Relaxed structures from a DFT study of interstitial H in amorphous In-Ga-Zn oxide (In:Ga:Zn = 2:3:1)

They can include metastable forms and reference structures, such as a clean host or a free molecule. Learned potentials proposed many of the starting structures, and made any amorphous part.

A periodic cell (Ga36HIn24O102Zn12, charge +1), relaxed in r2SCAN:
175
Lattice="12.983 0 0 0 12.983 0 0 0 12.983" pbc="T T T"
Ga 8.91 4.391 0.1
O 8.8 10.24 0.07
In 2.111 9.8 0.175
Ga 4.848 12.134 0.175
O 5.348 9.975 0.533
Ga 10.098 9.086 0.571
O 6.611 12.308 0.669
In 7.65 1.076 0.788
Ga 4.978 3.342 0.804
Ga 6.191 6.246 0.825
Zn 1.723 3.539 0.915
O 0.2 0.025 0.97
Ga 11.898 5.3 0.966
Zn 7.219 10.519 0.989
O 12.618 7.034 1.175
O 11.681 2.418 1.409
O 8.76 3.058 1.387
O 4.231 0.299 1.536
O 11.577 9.747 1.562
O 3.093 8.748 1.671
In 2.184 12.73 1.684
O 5.731 4.754 1.793
In 2.038 6.865 1.918
O 1.129 10.623 1.872
O 9.37 0.248 1.963
O 6.331 7.616 1.986
O 9.436 8.057 1.955
Ga 4.882 8.778 1.955
Zn 12.264 11.519 2.038
O 1.824 1.86 2.163
Ga 10.143 1.955 2.156
H 3.321 2.444 2.308
O 4.219 2.846 2.438
O 1.528 4.872 2.352
Ga 12.924 1.575 2.45
Ga 12.098 8.254 2.506
O 6.795 1.677 2.705
O 11.53 5.097 2.761
O 7.79 10.596 2.921
Ga 5.196 0.884 2.986
O 3.651 6.628 3.243
Ga 9.096 11.973 3.281
O 12.244 0.089 3.352
In 7.766 3.398 3.415
O 0.797 8.056 3.365
Ga 0.152 4.546 3.531
O 8.354 5.39 3.474
Ga 9.291 9.091 3.463
In 4.58 4.806 3.625
Zn 7.113 6.883 3.625
Ga 1.599 10.174 3.589
O 5.165 9.309 3.712
O 2.42 11.936 3.678
O 9.691 2.47 3.865
O 10.222 10.644 3.876
O 0.183 2.801 3.966
In 10.179 6.139 4.015
O 5.399 12.195 3.957
O 11.044 8.075 4.072
Ga 6.336 10.651 4.084
Zn 2.136 2.349 4.3
O 4.046 1.249 4.485
O 8.223 8.142 4.658
O 0.191 10.723 4.737
O 6.173 3.799 4.789
Ga 3.736 12.401 4.833
O 8.512 12.88 4.776
O 5.695 6.355 4.945
In 4.106 7.88 4.933
O 0.419 5.612 5.04
O 2.457 9.239 4.957
O 3.342 3.841 5.068
Ga 9.709 1.251 5.238
Ga 1.012 7.448 5.15
Zn 11.511 9.843 5.287
In 0.012 12.803 5.297
O 1.526 1.17 5.737
O 10.8 5.231 5.75
O 6.924 10.606 5.834
In 5.146 2.309 5.993
O 11.103 0.405 6.06
O 2.543 6.831 6.059
O 0.024 8.519 6.315
Ga 7.502 12.299 6.28
O 8.911 2.46 6.378
Ga 2.775 5.032 6.36
Ga 6.237 5.199 6.387
In 7.104 8.446 6.409
O 3.493 11.685 6.485
O 6.455 0.795 6.611
Ga 12.628 4.797 6.558
In 1.57 10.19 6.644
Ga 10.025 3.873 6.713
O 5.022 8.541 6.76
O 10.602 10.562 6.907
O 11.748 3.243 7.078
O 1.47 4.005 7.184
O 7.303 6.492 7.214
O 0.46 11.8 7.201
Ga 1.796 2.136 7.278
O 6.217 3.546 7.415
O 4.345 5.416 7.374
O 3.651 1.729 7.462
Ga 10.57 12.324 7.52
O 8.725 12.656 7.635
Zn 4.576 10.232 7.838
O 12.831 6.099 7.873
Ga 12.256 7.839 7.882
O 10.427 7.865 7.918
Ga 3.812 12.913 7.921
In 7.85 1.684 8.042
O 9.238 4.647 8.099
O 2.773 9.325 8.135
Zn 9.072 6.516 8.175
O 8.015 9.158 8.162
Ga 9.818 9.575 8.231
In 4.059 7.412 8.384
O 5.303 11.948 8.457
O 0.832 1.488 8.674
In 11.777 2.112 8.842
Ga 0.633 12.585 8.873
O 11.61 12.968 8.882
In 5.016 4.173 9.044
O 12.813 9.078 9.119
O 2.566 12.374 9.131
O 9.632 2.095 9.296
O 5.264 9.076 9.421
In 0.65 5.411 9.652
O 2.33 7.021 9.721
Ga 7.085 9.43 9.698
O 6.875 1.133 9.782
Zn 8.874 4.117 9.845
O 10.068 10.392 9.824
O 4.959 6.148 9.945
O 12.419 3.746 10.02
In 1.752 9.023 9.96
Ga 6.132 12.464 10.026
O 6.862 4.188 10.175
O 4.376 2.626 10.287
O 9.082 6.246 10.272
O 2.361 4.483 10.383
O 7.313 11.103 10.44
O 0.552 11.696 10.548
In 6.974 6.217 10.833
O 12.283 6.494 10.847
In 11.876 9.987 10.846
Zn 3.003 11.824 10.896
Zn 6.247 2.457 11.013
Ga 9.739 1.726 11.12
Ga 2.843 2.906 11.215
O 7.112 8.289 11.158
O 3.249 9.681 11.306
O 4.843 12.447 11.329
O 11.592 1.612 11.395
Ga 10.509 6.652 11.366
In 3.348 6.006 11.47
In 9.159 11.487 11.454
O 9.203 3.397 11.602
Ga 12.77 3.049 11.672
In 5.13 8.876 11.662
O 0.62 9.2 11.824
O 1.374 2.048 11.889
O 8.771 0.498 12.005
O 10.748 8.383 11.981
In 12.664 12.91 11.996
O 11.162 11.488 12.127
Zn 0.22 7.351 12.293
O 4.999 6.899 12.535
O 3.459 3.848 12.824
O 7.535 5.573 12.787
O 2.05 6.87 12.803
O 6.195 2.369 12.894
O 10.368 5.55 12.949
O 2.9 11.758 12.915
O 0.107 4.295 12.972

A periodic cell (Ga36HIn24O102Zn12, charge +1), relaxed in HSE06:
175
Lattice="12.983 0 0 0 12.983 0 0 0 12.983" pbc="T T T"
O 0.086 4.259 0.012
Ga 8.898 4.391 0.102
O 8.804 10.253 0.053
In 2.122 9.811 0.174
Ga 4.851 12.137 0.175
O 5.358 9.965 0.526
Ga 10.102 9.11 0.572
O 6.612 12.309 0.646
In 7.645 1.068 0.778
Ga 4.983 3.323 0.806
Ga 6.168 6.236 0.824
O 0.223 0.002 0.941
Zn 1.736 3.555 0.918
Ga 11.889 5.295 0.962
Zn 7.227 10.526 0.985
O 12.585 7.026 1.171
O 11.664 2.375 1.435
O 8.755 3.059 1.39
O 4.235 0.28 1.549
O 3.106 8.721 1.621
O 11.578 9.743 1.583
In 2.19 12.739 1.677
O 5.716 4.745 1.788
In 2.055 6.863 1.922
O 9.4 8.091 1.931
Ga 4.885 8.77 1.946
O 1.16 10.615 1.881
O 9.35 0.244 1.984
O 6.316 7.595 1.987
Zn 12.297 11.515 2.024
O 1.823 1.856 2.152
Ga 10.121 1.945 2.173
H 3.32 2.429 2.296
O 4.213 2.832 2.43
O 1.524 4.886 2.355
Ga 12.933 1.576 2.461
Ga 12.095 8.239 2.506
O 6.788 1.676 2.681
O 11.532 5.073 2.755
O 7.762 10.613 2.92
Ga 5.198 0.882 2.991
O 3.669 6.627 3.227
O 12.298 0.073 3.346
Ga 9.073 11.959 3.29
In 7.75 3.398 3.397
O 0.791 8.027 3.36
Ga 0.156 4.542 3.527
O 8.364 5.384 3.488
Ga 9.279 9.067 3.462
In 4.582 4.803 3.623
Zn 7.117 6.878 3.628
Ga 1.606 10.216 3.606
O 5.15 9.308 3.699
O 2.412 11.975 3.682
O 9.655 2.463 3.877
O 10.188 10.621 3.889
O 0.201 2.803 3.959
In 10.199 6.082 4.025
O 11.016 8.031 4.048
O 5.389 12.197 3.968
Ga 6.315 10.647 4.083
Zn 2.153 2.358 4.302
O 4.076 1.262 4.502
O 8.175 8.176 4.655
O 0.184 10.722 4.74
O 6.173 3.782 4.756
Ga 3.731 12.422 4.841
O 8.512 12.876 4.783
O 5.676 6.343 4.938
In 4.09 7.882 4.919
O 2.466 9.272 4.946
O 0.371 5.603 5.042
O 3.345 3.867 5.062
Ga 0.974 7.423 5.133
Ga 9.701 1.246 5.246
Zn 11.497 9.854 5.276
In 0.031 12.803 5.293
O 1.529 1.172 5.729
O 10.79 5.206 5.768
O 6.899 10.619 5.835
O 11.106 0.376 6.024
In 5.182 2.312 6.005
O 2.521 6.829 5.992
O 0.021 8.505 6.311
Ga 7.499 12.298 6.274
O 8.944 2.427 6.434
Ga 2.776 5.047 6.357
Ga 6.221 5.238 6.38
In 7.091 8.467 6.415
O 3.498 11.696 6.485
O 6.5 0.817 6.64
Ga 12.633 4.785 6.576
In 1.561 10.167 6.637
O 5.012 8.538 6.747
Ga 10.028 3.862 6.751
O 10.622 10.545 6.92
O 11.75 3.243 7.106
O 1.475 4.001 7.156
O 7.305 6.516 7.195
O 0.483 11.791 7.191
Ga 1.809 2.138 7.264
O 3.658 1.721 7.443
O 6.162 3.622 7.379
O 4.299 5.479 7.402
Ga 10.6 12.31 7.497
O 8.749 12.611 7.624
Zn 4.563 10.244 7.815
O 12.841 6.094 7.889
Ga 12.258 7.833 7.883
O 10.432 7.864 7.933
Ga 3.804 12.917 7.922
In 7.928 1.592 8.085
O 9.247 4.655 8.121
O 2.76 9.329 8.132
Zn 9.063 6.521 8.181
O 8.016 9.163 8.162
Ga 9.819 9.572 8.239
In 4.067 7.442 8.404
O 5.294 11.961 8.461
O 0.841 1.483 8.65
In 11.799 2.108 8.853
Ga 0.643 12.584 8.861
O 11.625 12.977 8.85
In 5.029 4.229 9.034
O 12.82 9.053 9.136
O 2.567 12.381 9.137
O 9.659 2.083 9.322
O 5.258 9.096 9.411
In 0.628 5.421 9.681
O 2.343 7.046 9.732
Ga 7.075 9.443 9.689
O 6.881 1.129 9.792
O 10.078 10.387 9.826
Zn 8.866 4.124 9.86
O 12.437 3.731 10.03
O 4.968 6.174 9.956
In 1.756 9.031 9.963
Ga 6.128 12.463 10.027
O 6.86 4.214 10.171
O 4.374 2.691 10.26
O 9.074 6.26 10.292
O 2.334 4.524 10.42
O 7.326 11.114 10.419
O 0.54 11.699 10.534
In 6.976 6.228 10.849
In 11.879 9.972 10.845
O 12.273 6.483 10.877
Zn 3.015 11.832 10.898
Zn 6.232 2.479 10.994
Ga 9.764 1.732 11.147
O 7.088 8.296 11.14
Ga 2.854 2.943 11.213
O 3.253 9.678 11.306
O 4.848 12.45 11.332
O 11.613 1.601 11.406
Ga 10.5 6.659 11.386
In 9.165 11.486 11.445
In 3.341 6.042 11.463
O 9.201 3.393 11.611
Ga 12.799 3.03 11.674
In 5.127 8.879 11.664
O 0.635 9.208 11.828
O 1.404 2.054 11.865
O 8.802 0.492 12.015
O 10.752 8.389 11.989
In 12.654 12.885 11.989
O 11.165 11.469 12.112
Zn 0.221 7.364 12.31
O 4.991 6.908 12.532
O 3.47 3.834 12.831
O 7.516 5.566 12.791
O 2.034 6.828 12.817
O 6.198 2.363 12.882
O 2.911 11.755 12.922
O 10.354 5.546 12.956

A periodic cell (Ga36In24O102Zn12), relaxed in r2SCAN:
174
Lattice="12.983 0 0 0 12.983 0 0 0 12.983" pbc="T T T"
O 0.21 4.224 0.054
Ga 8.934 4.396 0.104
O 8.794 10.238 0.062
Ga 4.827 12.173 0.147
In 2.124 9.78 0.177
O 5.346 9.954 0.527
O 6.611 12.291 0.549
Ga 10.079 9.071 0.565
In 7.614 1.065 0.797
Ga 6.237 6.255 0.825
Ga 4.965 3.32 0.895
O 0.169 12.963 0.939
Ga 11.964 5.246 0.967
Zn 7.205 10.521 0.979
Zn 1.872 3.474 1.083
O 12.638 7.008 1.168
O 11.639 2.408 1.398
O 8.745 3.062 1.379
O 4.21 0.341 1.485
O 11.564 9.722 1.55
O 3.096 8.763 1.711
In 2.166 12.748 1.654
O 5.819 4.767 1.792
In 2.061 6.863 1.934
O 9.409 8.048 1.945
O 1.113 10.598 1.856
O 9.341 0.238 1.958
O 6.356 7.632 1.985
Ga 4.894 8.775 1.963
Zn 12.255 11.503 2.008
O 1.732 1.802 2.182
Ga 10.107 1.945 2.152
O 1.546 4.888 2.407
Ga 12.869 1.585 2.471
O 4.234 2.894 2.519
Ga 12.106 8.233 2.49
O 6.789 1.658 2.717
O 11.547 5.097 2.761
Ga 5.053 1.12 2.93
O 7.779 10.603 2.907
O 3.695 6.611 3.229
O 12.192 0.077 3.337
Ga 9.086 11.966 3.281
In 7.733 3.409 3.38
O 0.797 8.04 3.361
O 8.363 5.39 3.469
Ga 9.286 9.08 3.454
Ga 0.154 4.546 3.562
In 4.583 4.75 3.603
Zn 7.112 6.875 3.623
Ga 1.612 10.175 3.566
O 2.424 11.933 3.647
O 5.175 9.314 3.718
O 9.667 2.472 3.859
O 10.213 10.632 3.87
O 5.389 12.239 3.876
O 0.163 2.807 3.978
In 10.188 6.126 4.012
O 11.044 8.066 4.053
Ga 6.31 10.704 4.058
Zn 2.225 2.327 4.15
O 4.032 1.248 4.534
O 8.234 8.133 4.659
O 0.2 10.726 4.716
O 6.206 3.813 4.826
Ga 3.769 12.386 4.783
O 8.528 12.872 4.784
In 4.116 7.867 4.921
O 2.455 9.227 4.941
O 5.712 6.368 4.958
O 3.365 3.833 5.109
O 0.407 5.628 5.059
Ga 9.712 1.255 5.229
Ga 1.017 7.456 5.15
Zn 11.518 9.854 5.27
In 0.022 12.818 5.265
O 1.528 1.197 5.665
O 10.8 5.225 5.756
O 6.909 10.625 5.811
In 5.146 2.322 6.008
O 11.113 0.415 6.051
O 2.549 6.832 6.052
O 0.024 8.527 6.311
Ga 7.501 12.305 6.279
O 8.93 2.447 6.395
Ga 2.786 5.034 6.368
Ga 6.251 5.199 6.386
In 7.09 8.453 6.386
O 3.495 11.679 6.447
O 6.467 0.807 6.621
Ga 12.636 4.799 6.574
In 1.584 10.205 6.619
Ga 10.03 3.869 6.724
O 5.014 8.549 6.756
O 10.613 10.569 6.9
O 11.75 3.258 7.113
Ga 1.79 2.141 7.211
O 1.469 4.019 7.197
O 7.299 6.506 7.226
O 0.456 11.804 7.171
O 6.221 3.553 7.437
O 4.346 5.43 7.393
O 3.64 1.728 7.458
Ga 10.581 12.335 7.508
O 8.732 12.65 7.638
Zn 4.569 10.238 7.825
O 12.819 6.104 7.891
Ga 12.249 7.843 7.872
O 10.417 7.872 7.898
Ga 3.803 12.911 7.886
In 7.862 1.68 8.055
O 9.215 4.644 8.095
O 8.002 9.188 8.133
O 2.763 9.327 8.127
Zn 9.071 6.517 8.17
Ga 9.808 9.584 8.213
In 4.064 7.419 8.388
O 5.3 11.958 8.434
O 0.833 1.479 8.613
Ga 0.637 12.584 8.843
In 11.798 2.114 8.872
O 11.615 12.962 8.883
In 5.024 4.19 9.059
O 12.799 9.068 9.123
O 2.563 12.349 9.091
O 9.648 2.096 9.31
O 5.261 9.091 9.413
In 0.677 5.406 9.653
O 2.334 7.02 9.724
Ga 7.083 9.451 9.678
O 6.876 1.144 9.795
Zn 8.876 4.116 9.847
O 10.04 10.366 9.825
O 4.968 6.167 9.955
In 1.744 9.023 9.955
Ga 6.108 12.48 10.015
O 12.467 3.737 10.055
O 6.87 4.203 10.196
O 4.393 2.641 10.297
O 9.111 6.241 10.27
O 2.377 4.484 10.42
O 7.297 11.123 10.427
O 0.572 11.683 10.521
In 6.996 6.231 10.835
In 11.854 9.962 10.844
O 12.313 6.48 10.865
Zn 2.96 11.824 10.88
Zn 6.251 2.47 11.039
Ga 9.76 1.733 11.139
O 7.125 8.305 11.133
Ga 2.868 2.9 11.249
O 3.249 9.664 11.302
O 4.798 12.467 11.294
O 11.617 1.617 11.39
Ga 10.537 6.624 11.376
In 3.366 6.004 11.493
In 9.141 11.496 11.451
O 9.199 3.399 11.604
Ga 12.844 3.023 11.702
In 5.139 8.875 11.655
O 1.409 1.958 11.814
O 0.615 9.204 11.821
O 8.789 0.508 12.02
O 10.743 8.361 11.983
In 12.673 12.893 11.963
O 11.154 11.486 12.093
Zn 0.242 7.353 12.303
O 5.033 6.895 12.536
O 7.61 5.633 12.786
O 2.087 6.919 12.816
O 6.176 2.375 12.916
O 3.473 3.844 12.853
O 10.432 5.505 12.945
O 2.892 11.744 12.904

A periodic cell (Ga36HIn24O102Zn12, charge -1), relaxed in r2SCAN:
175
Lattice="12.983 0 0 0 12.983 0 0 0 12.983" pbc="T T T"
H 3.076 2.798 0.005
O 10.242 5.65 0.035
O 2.853 11.56 0.029
Ga 8.797 4.46 0.093
O 4.435 4.939 0.23
In 2.089 9.572 0.193
Ga 4.784 12.07 0.169
Ga 9.847 9.004 0.541
O 5.321 10.044 0.556
O 6.556 12.346 0.561
In 7.617 1.071 0.804
Ga 5.866 6.118 0.755
O 0.222 12.703 0.892
Ga 5.282 3.466 0.997
Ga 11.827 5.365 0.978
Zn 7.218 10.622 1.011
O 12.559 7.102 1.137
O 4.176 0.388 1.394
O 11.693 2.273 1.414
O 8.765 3.091 1.366
Zn 2.375 3.296 1.458
O 11.181 9.788 1.596
In 2.17 12.766 1.594
O 9.06 8.095 1.935
O 3.065 8.858 1.939
O 0.693 9.946 1.929
Zn 12.153 11.448 1.939
O 9.329 0.258 1.963
In 2.076 6.794 1.975
O 6.083 7.451 1.979
Ga 4.893 8.839 1.962
Ga 10.103 1.972 2.135
O 6.243 4.675 2.138
O 1.532 4.791 2.31
O 1.705 1.671 2.358
O 4.173 2.997 2.403
Ga 12.307 8.491 2.378
Ga 12.843 1.585 2.631
O 6.72 1.744 2.676
O 11.565 5.108 2.789
Ga 5.043 1.07 2.87
O 7.787 10.685 2.9
O 3.603 6.484 3.346
Ga 9.096 12.008 3.316
O 12.217 0 3.35
In 7.744 3.512 3.36
Zn 7.242 6.901 3.444
O 0.798 7.758 3.423
Ga 9.363 9.12 3.42
O 2.488 11.698 3.413
Ga 0.18 4.548 3.541
Ga 1.691 9.974 3.493
In 4.691 4.75 3.67
O 8.488 5.429 3.686
O 5.24 9.299 3.734
O 9.662 2.479 3.847
O 5.357 12.213 3.769
O 11.086 8.171 3.921
O 10.191 10.692 3.975
O 0.149 2.824 4.057
In 10.31 6.21 4.089
Ga 6.336 10.717 4.061
Zn 2.181 2.278 4.295
O 3.984 1.195 4.449
O 8.269 8.169 4.623
Ga 3.719 12.306 4.65
O 0.293 10.642 4.726
O 8.481 12.923 4.79
O 6.227 3.765 4.913
O 5.792 6.356 4.943
In 4.17 7.809 4.908
O 2.469 9.1 4.947
O 3.392 3.759 5.111
O 0.55 5.496 5.114
Ga 9.677 1.292 5.245
Ga 1.087 7.358 5.211
Zn 11.555 9.816 5.258
In 12.94 12.714 5.304
O 1.481 1.093 5.705
O 10.91 5.241 5.807
O 6.88 10.639 5.817
O 11.07 0.403 6.048
In 5.115 2.28 6.002
O 2.609 6.786 6.179
O 0.028 8.434 6.316
In 7.095 8.379 6.314
O 3.438 11.635 6.327
Ga 7.492 12.301 6.293
O 8.929 2.491 6.41
Ga 2.798 4.964 6.368
Ga 6.28 5.15 6.399
O 6.439 0.79 6.6
Ga 12.694 4.732 6.628
In 1.567 10.146 6.586
Ga 10.063 3.891 6.744
O 5.029 8.503 6.744
O 10.638 10.568 6.882
O 11.759 3.205 7.133
Ga 1.763 2.066 7.245
O 1.517 3.939 7.241
O 7.294 6.467 7.25
O 0.419 11.73 7.188
O 3.617 1.661 7.426
O 4.392 5.335 7.363
O 6.24 3.467 7.5
Ga 10.539 12.327 7.513
O 8.702 12.669 7.65
Zn 4.572 10.183 7.789
Ga 3.754 12.832 7.8
O 12.89 6.047 7.94
O 10.432 7.825 7.878
Ga 12.263 7.769 7.894
In 7.777 1.732 8.049
O 8.035 9.169 8.028
O 9.28 4.665 8.13
O 2.751 9.274 8.105
Zn 9.036 6.528 8.212
Ga 9.845 9.546 8.165
In 4.01 7.366 8.337
O 5.264 11.925 8.358
O 0.791 1.432 8.631
Ga 0.619 12.542 8.842
In 11.747 2.089 8.918
O 11.585 12.938 8.888
O 2.548 12.288 9.036
In 5.017 4.167 9.083
O 12.763 9.058 9.108
O 9.549 2.092 9.306
O 5.286 9.12 9.356
Ga 7.129 9.476 9.565
O 2.299 6.96 9.747
O 6.687 1.164 9.756
In 0.648 5.388 9.782
O 10.013 10.335 9.783
Zn 8.786 4.159 9.855
O 4.914 6.156 9.907
In 1.699 8.971 9.931
Ga 6.011 12.461 9.972
O 12.412 3.727 10.051
O 6.813 4.222 10.236
O 9.015 6.262 10.289
O 7.283 11.165 10.315
O 4.211 2.735 10.393
O 0.612 11.685 10.537
O 12.217 6.527 10.849
O 2.196 4.549 10.921
In 6.886 6.325 10.874
In 11.806 9.962 10.857
Zn 2.838 11.697 10.871
Zn 6.122 2.48 11.037
O 7.188 8.399 11.043
Ga 9.642 1.772 11.138
O 3.187 9.648 11.263
O 4.729 12.24 11.285
O 11.471 1.633 11.4
Ga 2.655 2.821 11.376
Ga 10.443 6.657 11.386
In 9.112 11.524 11.375
O 9.201 3.473 11.61
In 3.436 6.118 11.595
In 5.206 9.136 11.556
O 1.117 1.824 11.672
Ga 12.66 3.065 11.766
O 0.552 9.185 11.789
In 12.679 12.973 11.922
O 8.679 0.519 11.982
O 10.641 8.391 11.983
O 11.123 11.572 11.994
Zn 0.197 7.324 12.294
O 5.074 7.247 12.375
O 7.388 5.599 12.798
O 6.232 2.398 12.902
O 2.108 7.181 12.893
O 8.673 10.247 12.921
O 12.941 4.372 12.957

A periodic cell (Ga36HIn24O102Zn12, charge -1), relaxed in HSE06:
175
Lattice="12.983 0 0 0 12.983 0 0 0 12.983" pbc="T T T"
O 10.236 5.643 0.033
O 2.868 11.554 0.041
Ga 8.796 4.453 0.094
O 4.45 4.929 0.221
In 2.094 9.58 0.195
Ga 4.787 12.067 0.165
Ga 9.867 9.033 0.543
O 5.335 10.032 0.544
O 6.554 12.346 0.549
In 7.611 1.065 0.792
Ga 5.867 6.107 0.76
O 0.252 12.677 0.863
Ga 5.282 3.455 1
Ga 11.82 5.362 0.971
Zn 7.224 10.621 0.996
O 12.526 7.099 1.133
O 4.182 0.376 1.404
O 11.674 2.233 1.446
O 8.763 3.091 1.369
Zn 2.371 3.305 1.455
O 11.209 9.788 1.601
In 2.179 12.772 1.592
O 9.052 8.131 1.912
O 3.083 8.837 1.898
Ga 4.903 8.824 1.948
O 0.714 9.933 1.941
Zn 12.188 11.446 1.937
O 9.303 0.256 1.98
In 2.097 6.806 1.978
O 6.089 7.438 1.978
O 6.238 4.666 2.141
Ga 10.081 1.962 2.15
O 1.705 1.672 2.342
O 1.535 4.813 2.306
O 4.167 3.006 2.402
Ga 12.303 8.474 2.383
Ga 12.851 1.589 2.647
O 6.712 1.748 2.655
O 11.568 5.093 2.78
Ga 5.052 1.052 2.875
O 7.751 10.696 2.898
In 7.734 3.517 3.349
O 3.626 6.483 3.327
Ga 9.063 11.993 3.318
O 0.792 7.741 3.413
Ga 9.344 9.094 3.425
O 2.476 11.72 3.421
O 12.271 12.969 3.351
Ga 0.189 4.554 3.53
Zn 7.223 6.888 3.467
Ga 1.67 10.008 3.516
In 4.689 4.743 3.67
O 8.495 5.428 3.68
O 5.223 9.287 3.724
O 5.344 12.207 3.784
O 9.63 2.472 3.857
O 11.062 8.137 3.915
O 0.175 2.835 4.047
O 10.155 10.67 3.969
In 10.325 6.166 4.089
Ga 6.313 10.703 4.064
Zn 2.2 2.278 4.286
O 4.004 1.202 4.454
O 8.214 8.194 4.621
O 0.273 10.64 4.738
Ga 3.71 12.319 4.658
O 8.475 12.916 4.795
O 6.237 3.756 4.902
O 5.764 6.335 4.947
In 4.154 7.806 4.901
O 2.463 9.118 4.938
O 3.411 3.771 5.122
O 0.495 5.504 5.108
Ga 1.061 7.344 5.198
Zn 11.527 9.825 5.248
Ga 9.661 1.287 5.252
In 12.951 12.714 5.31
O 1.482 1.093 5.692
O 10.889 5.23 5.822
O 6.858 10.649 5.82
O 11.066 0.383 6.018
In 5.13 2.288 6.008
O 2.594 6.776 6.115
O 0.032 8.425 6.321
In 7.085 8.392 6.33
O 3.44 11.64 6.33
Ga 7.481 12.305 6.29
O 8.945 2.474 6.444
Ga 2.81 4.972 6.376
Ga 6.28 5.157 6.39
O 6.457 0.81 6.614
Ga 12.691 4.731 6.635
In 1.557 10.123 6.588
O 5.021 8.493 6.74
Ga 10.062 3.884 6.771
O 10.635 10.564 6.891
O 11.758 3.209 7.147
Ga 1.771 2.069 7.228
O 1.515 3.938 7.207
O 7.304 6.475 7.223
O 0.44 11.723 7.181
O 3.618 1.654 7.405
O 4.359 5.381 7.401
O 6.21 3.511 7.483
Ga 10.544 12.328 7.497
O 8.707 12.662 7.636
Zn 4.558 10.188 7.778
Ga 3.751 12.834 7.798
O 10.437 7.831 7.89
Ga 12.265 7.766 7.897
O 12.891 6.044 7.954
O 8.03 9.167 8.041
In 7.805 1.693 8.069
O 9.287 4.669 8.15
O 2.741 9.267 8.107
Zn 9.036 6.529 8.215
Ga 9.84 9.546 8.173
In 4.031 7.384 8.368
O 5.259 11.932 8.362
O 0.795 1.432 8.605
Ga 0.631 12.547 8.832
In 11.763 2.089 8.918
O 11.595 12.953 8.856
O 2.553 12.298 9.036
In 5.031 4.208 9.082
O 12.773 9.036 9.126
O 9.563 2.085 9.317
O 5.277 9.131 9.357
Ga 7.116 9.488 9.571
O 6.691 1.165 9.757
In 0.638 5.4 9.8
O 2.314 6.966 9.755
O 10.024 10.334 9.785
Zn 8.785 4.165 9.87
O 4.929 6.177 9.931
In 1.706 8.96 9.938
O 12.435 3.719 10.046
Ga 6.011 12.462 9.972
O 6.814 4.239 10.235
O 9.011 6.276 10.303
O 7.297 11.177 10.3
O 4.21 2.782 10.37
O 0.617 11.705 10.528
O 2.183 4.569 10.935
In 6.893 6.329 10.893
O 12.215 6.514 10.876
In 11.812 9.956 10.855
Zn 2.844 11.703 10.87
Zn 6.108 2.496 11.029
O 7.157 8.401 11.038
Ga 9.663 1.773 11.146
O 3.186 9.65 11.262
O 4.732 12.254 11.285
O 11.491 1.627 11.401
Ga 2.663 2.843 11.365
Ga 10.439 6.664 11.4
In 9.124 11.528 11.368
O 9.204 3.466 11.616
In 3.434 6.116 11.612
In 5.188 9.113 11.56
O 1.14 1.833 11.658
Ga 12.682 3.057 11.757
O 0.564 9.197 11.79
In 12.684 12.965 11.916
O 8.705 0.516 11.987
O 10.647 8.399 11.985
O 11.134 11.57 11.965
Zn 0.195 7.343 12.309
O 5.059 7.244 12.393
O 7.385 5.59 12.8
O 6.233 2.395 12.898
O 2.099 7.166 12.9
O 8.696 10.271 12.917
H 3.109 2.807 12.973
O 12.918 4.337 12.976
